Relaxed crystal structures

Hf7TiO16 (P1), relaxed in HSE06:
{"group": "P1", "cell": {"a": 7.051, "b": 7.147, "c": 7.244, "alpha": 118.54, "beta": 119.3, "gamma": 90.54}, "sites": [["Hf", "1a", 0, 0, 0], ["Hf", "1a", 0.008, 0.5197, 0.0654], ["Hf", "1a", 0.0238, 0.5346, 0.5629], ["Hf", "1a", 0.4772, 0.4801, 0.4982], ["Hf", "1a", 0.4901, 0.5057, 0.9949], ["Hf", "1a", 0.5128, 0.0301, 0.5578], ["Hf", "1a", 0.969, 0.9862, 0.4942], ["Ti", "1a", 0.5194, 0.0431, 0.0776], ["O", "1a", 0.0876, 0.3502, 0.2477], ["O", "1a", 0.1565, 0.5151, 0.889], ["O", "1a", 0.1741, 0.9136, 0.8151], ["O", "1a", 0.2952, 0.1643, 0.6646], ["O", "1a", 0.3551, 0.7047, 0.3916], ["O", "1a", 0.3668, 0.1282, 0.3041], ["O", "1a", 0.3708, 0.6112, 0.7371], ["O", "1a", 0.4877, 0.3369, 0.1635], ["O", "1a", 0.5876, 0.8595, 0.2351], ["O", "1a", 0.6468, 0.0191, 0.9032], ["O", "1a", 0.6579, 0.4079, 0.8026], ["O", "1a", 0.8022, 0.6673, 0.6729], ["O", "1a", 0.8388, 0.2128, 0.3945], ["O", "1a", 0.8648, 0.6323, 0.3057], ["O", "1a", 0.8699, 0.1205, 0.7491], ["O", "1a", 0.9918, 0.8463, 0.1722]]}

Ti2Sn3O10 (P-421m), relaxed in HSE06:
{"group": "P-42_1m", "cell": {"a": 4.684, "c": 15.495}, "sites": [["Ti", "2c", 0, 0.5, 0.0463], ["Ti", "2c", 0, 0.5, 0.8594], ["Sn", "2c", 0, 0.5, 0.2408], ["Sn", "2c", 0, 0.5, 0.4484], ["Sn", "2c", 0, 0.5, 0.6566], ["O", "4e", 0.3074, 0.8074, 0.0474], ["O", "4e", 0.3014, 0.8014, 0.8617], ["O", "4e", 0.3092, 0.8092, 0.2384], ["O", "4e", 0.3063, 0.8063, 0.4477], ["O", "4e", 0.3062, 0.8062, 0.6557]]}

Ti2Sn3O10 (P21), relaxed in HSE06:
{"group": "P2_1", "cell": {"a": 4.69, "b": 4.695, "c": 15.498, "beta": 90.04}, "sites": [["Ti", "2a", 0.7501, 0.5359, 0.0461], ["Ti", "2a", 0.7642, 0.516, 0.8586], ["Sn", "2a", 0.749, 0.4998, 0.2411], ["Sn", "2a", 0.7499, 0.4988, 0.4485], ["Sn", "2a", 0.7505, 0.4987, 0.6563], ["O", "2a", 0.0542, 0.8109, 0.0478], ["O", "2a", 0.4391, 0.1943, 0.0477], ["O", "2a", 0.0502, 0.8019, 0.8608], ["O", "2a", 0.4471, 0.1983, 0.8614], ["O", "2a", 0.0583, 0.8092, 0.2386], ["O", "2a", 0.4403, 0.1905, 0.2388], ["O", "2a", 0.0557, 0.8053, 0.4478], ["O", "2a", 0.4438, 0.1925, 0.4478], ["O", "2a", 0.0563, 0.8056, 0.6555], ["O", "2a", 0.4444, 0.1928, 0.6554]]}
